Relaxed surfaces of Pd3Sc4Si (Im-3m)

Miller indices refer to the conventional cell with roughly a = 6.6 Å. A slab's termination, or an adsorbate's site, needn't be the most stable one. Unless it was free, the lattice is the bulk crystal's, which may come from another functional.

A (110) slab (9 Pd, 12 Sc and 3 Si atoms), relaxed in r2SCAN with the first 8 atoms held:
24
Lattice="5.7085 0 0 -1.9028 5.3821 0 0 0 26.5525" pbc="T T F"
Sc 0.951 1.346 12.111
Pd 3.806 1.346 12.111
Pd 0 4.037 12.111
Sc 2.854 4.037 12.111
Si 0 0 14.442
Sc 2.854 0 14.442
Sc -0.951 2.691 14.442
Pd 1.903 2.691 14.442
Sc 0.95 1.343 7.422
Sc 2.856 4.039 7.422
Pd 3.765 1.374 7.718
Pd 0.041 4.008 7.718
Pd 0 0 9.727
Si 1.903 2.691 9.69
Sc 2.854 0 9.813
Sc -0.951 2.691 9.813
Pd 3.856 1.31 16.737
Pd -0.051 4.072 16.737
Sc 0.971 1.373 16.789
Sc 2.835 4.009 16.789
Pd 0 0 18.824
Sc 2.854 0 19.126
Sc -0.951 2.691 19.126
Si 1.903 2.691 19.271

A (321) slab (18 Pd, 24 Sc and 6 Si atoms), relaxed in r2SCAN with the first 16 atoms held:
48
Lattice="5.7085 0 0 -1.9028 14.2396 0 0 0 24.5893" pbc="T T F"
Sc 0.951 3.56 10.973
Pd 3.806 3.56 10.973
Pd 0 10.68 10.973
Sc 2.854 10.68 10.973
Pd 1.903 1.017 11.854
Sc 4.757 1.017 11.854
Sc 0.951 8.137 11.854
Si 3.806 8.137 11.854
Pd 1.903 5.594 12.735
Sc 4.757 5.594 12.735
Sc 0.951 12.714 12.735
Pd 3.806 12.714 12.735
Si 0 3.051 13.616
Sc 2.854 3.051 13.616
Sc -0.951 10.171 13.616
Pd 1.903 10.171 13.616
Sc 1.165 6.75 7.512
Sc 3.012 13.773 7.496
Pd 3.967 6.356 7.759
Pd 0.187 13.56 7.798
Si 2.099 4.295 8.227
Sc 5.007 3.923 8.267
Sc 1.05 11.113 8.322
Pd 3.822 11.341 8.589
Sc 2.659 1.631 9.032
Sc -1.026 8.643 9.127
Pd 5.466 1.378 9.371
Pd 1.848 8.639 9.375
Pd 0.306 5.98 9.938
Si 1.974 13.293 9.996
Sc 3.039 6.095 10.157
Sc -0.881 13.222 10.165
Sc 0.839 0.497 14.444
Sc 2.827 7.58 14.42
Pd 3.604 0.27 14.596
Pd 0.067 7.569 14.713
Pd 4.13 4.989 15.186
Sc 2.943 12.118 15.492
Si 0.099 12.375 15.469
Sc 1.216 5.047 15.574
Pd 1.895 2.39 16.008
Pd 3.508 9.371 16.083
Sc 4.752 2.567 16.248
Sc 0.638 9.819 16.301
Pd 5.645 0.086 16.852
Sc 4.51 6.959 17.049
Si 1.602 7.41 16.975
Sc 2.793 0.064 17.158

A (431) slab (24 Pd, 32 Sc and 8 Si atoms), relaxed in r2SCAN with the first 24 atoms held:
64
Lattice="5.7085 0 0 1.9028 19.4053 0 0 0 24.5955" pbc="T T F"
Sc 0.951 2.985 10.682
Pd 3.806 2.985 10.682
Si 1.903 12.688 10.682
Sc 4.757 12.688 10.682
Pd 1.903 0.373 11.328
Sc 4.757 0.373 11.328
Sc 2.854 10.076 11.328
Pd 5.709 10.076 11.328
Sc 0.951 7.464 11.975
Si 3.806 7.464 11.975
Pd 1.903 17.166 11.975
Sc 4.757 17.166 11.975
Pd 1.903 4.851 12.621
Sc 4.757 4.851 12.621
Sc 2.854 14.554 12.621
Pd 5.709 14.554 12.621
Sc 2.854 2.239 13.267
Si 5.709 2.239 13.267
Pd 3.806 11.942 13.267
Sc 6.66 11.942 13.267
Pd 1.903 9.329 13.914
Sc 4.757 9.329 13.914
Sc 2.854 19.032 13.914
Pd 5.709 19.032 13.914
Sc 1.098 6.386 7.568
Sc 4.849 16.025 7.556
Pd 3.918 6.028 7.741
Pd 1.991 15.991 7.774
Si 2.199 3.893 7.864
Sc 5.052 3.641 8.066
Sc 2.85 13.43 8.096
Pd 5.748 13.501 8.374
Sc 2.747 1.274 8.646
Sc 6.649 10.797 8.733
Pd 5.566 1.031 9.002
Pd 3.751 10.916 8.987
Si 5.833 18.107 9.057
Sc 4.607 8.215 9.285
Sc 2.969 17.931 9.359
Pd 1.766 8.199 9.519
Sc 2.892 5.555 10.08
Pd 5.738 5.652 10.069
Pd 3.765 15.208 10.076
Sc 6.648 15.387 10.079
Sc 6.578 16.42 14.487
Sc 2.804 6.727 14.563
Si 3.715 16.347 14.632
Pd 5.736 6.631 14.778
Pd 4.077 4.005 15.005
Pd 2.113 13.959 15.058
Sc 1.143 4.02 15.361
Sc 4.923 13.691 15.363
Pd 1.914 1.374 15.621
Sc 4.785 1.483 15.88
Sc 2.642 11.339 15.897
Si 5.465 11.057 16.063
Pd 3.847 8.714 16.199
Pd 1.885 18.157 16.234
Sc 4.68 18.294 16.502
Sc 0.93 8.611 16.555
Pd 5.544 15.839 16.825
Sc 4.369 5.886 17.034
Si 1.419 6.054 17.064
Sc 2.703 15.636 17.088

A (431) slab (24 Pd, 32 Sc and 8 Si atoms), relaxed in r2SCAN with the first 28 atoms held:
64
Lattice="5.7085 0 0 1.9028 19.4053 0 0 0 25.2418" pbc="T T F"
Sc 0.951 7.464 10.682
Si 3.806 7.464 10.682
Pd 1.903 17.166 10.682
Sc 4.757 17.166 10.682
Pd 1.903 4.851 11.328
Sc 4.757 4.851 11.328
Sc 2.854 14.554 11.328
Pd 5.709 14.554 11.328
Sc 2.854 2.239 11.975
Si 5.709 2.239 11.975
Pd 3.806 11.942 11.975
Sc 6.66 11.942 11.975
Pd 1.903 9.329 12.621
Sc 4.757 9.329 12.621
Sc 2.854 19.032 12.621
Pd 5.709 19.032 12.621
Sc 2.854 6.717 13.267
Pd 5.709 6.717 13.267
Si 3.806 16.42 13.267
Sc 6.66 16.42 13.267
Sc 0.951 4.105 13.914
Pd 3.806 4.105 13.914
Pd 1.903 13.808 13.914
Sc 4.757 13.808 13.914
Pd 1.903 1.493 14.56
Sc 4.757 1.493 14.56
Sc 2.854 11.195 14.56
Si 5.709 11.195 14.56
Sc 3.017 1.135 7.574
Pd 0.128 0.773 7.747
Si 6.026 18.05 7.879
Sc 3.16 17.782 8.066
Sc 4.811 8.245 8.18
Pd 2.018 8.015 8.392
Sc 2.898 5.522 8.725
Sc 6.569 15.419 8.679
Pd 5.661 5.71 8.987
Pd 3.714 15.164 9.026
Si 2.065 12.909 9.176
Sc 0.817 2.982 9.289
Sc 4.928 12.581 9.329
Pd 3.702 2.956 9.522
Sc 2.627 10.201 9.857
Sc 4.805 0.331 10.085
Pd 1.943 0.428 10.066
Pd 5.435 9.949 10.184
Pd 2.254 18.192 15.029
Sc 6.532 8.579 15.153
Pd 3.568 8.369 15.293
Sc 5.025 18.25 15.378
Pd 5.749 15.565 15.628
Sc 2.909 15.694 15.884
Sc 4.837 5.904 15.964
Si 2 6.138 15.954
Pd 5.427 3.129 16.334
Pd 3.829 13.018 16.258
Sc 6.675 13.051 16.511
Sc 2.547 3.525 16.553
Pd 1.816 10.408 16.865
Sc 0.742 0.614 17.024
Si 3.491 1.057 17.004
Sc 4.682 10.499 17.109
Pd 5.588 8.011 17.521
Sc 2.732 7.943 17.807

A (211) slab (12 Pd, 16 Sc and 4 Si atoms), relaxed in r2SCAN with the first 12 atoms held:
32
Lattice="5.7085 0 0 0 9.322 0 0 0 25.6641" pbc="T T F"
Pd 0 2.331 11.487
Sc 2.854 2.331 11.487
Pd 0 6.992 11.487
Sc 2.854 6.992 11.487
Sc 0.951 0 12.832
Si 3.806 0 12.832
Sc 0.951 4.661 12.832
Pd 3.806 4.661 12.832
Pd 1.903 2.331 14.178
Sc 4.757 2.331 14.178
Pd 1.903 6.992 14.178
Sc 4.757 6.992 14.178
Si 0.488 0 7.535
Sc 3.233 0 7.528
Sc 0.93 2.371 8.698
Sc 0.93 6.951 8.698
Pd 3.693 2.298 9.068
Pd 3.693 7.024 9.068
Pd 1.819 0 9.922
Si 1.99 4.661 9.896
Sc 4.796 0 10.144
Sc 4.813 4.661 10.137
Pd 0.106 0 15.387
Sc 2.725 4.661 15.421
Sc 2.985 0 15.637
Si 5.584 4.661 15.611
Pd 3.77 2.543 16.638
Pd 3.77 6.779 16.638
Sc 0.852 2.266 16.881
Sc 0.852 7.056 16.881
Pd 1.621 4.661 17.798
Sc 4.521 4.661 18.159

A (211) slab (12 Pd, 16 Sc and 4 Si atoms), relaxed in r2SCAN with the first 12 atoms held:
32
Lattice="5.7085 0 0 0 9.322 0 0 0 25.6641" pbc="T T F"
Pd 0 0 11.487
Sc 2.854 0 11.487
Si 0 4.661 11.487
Sc 2.854 4.661 11.487
Sc 0.951 2.331 12.832
Pd 3.806 2.331 12.832
Sc 0.951 6.992 12.832
Pd 3.806 6.992 12.832
Si 1.903 0 14.178
Sc 4.757 0 14.178
Pd 1.903 4.661 14.178
Sc 4.757 4.661 14.178
Sc 3.016 2.369 7.515
Pd 0.145 2.187 7.832
Si 4.006 0.141 8.657
Sc 0.982 4.654 8.81
Sc 1.174 9.152 8.761
Pd 3.877 4.462 9.06
Sc 4.525 7.022 9.944
Pd 2.099 2.185 10.103
Sc 4.906 2.296 10.225
Pd 1.617 6.88 10.316
Pd 0.286 2.219 15.348
Sc 2.706 6.957 15.439
Pd 5.513 6.846 15.561
Sc 3.086 2.361 15.72
Pd 3.734 9.123 16.604
Sc 0.728 4.491 16.903
Sc 0.921 9.315 16.854
Si 3.605 4.802 17.008
Pd 1.758 6.848 17.832
Sc 4.596 7.03 18.149
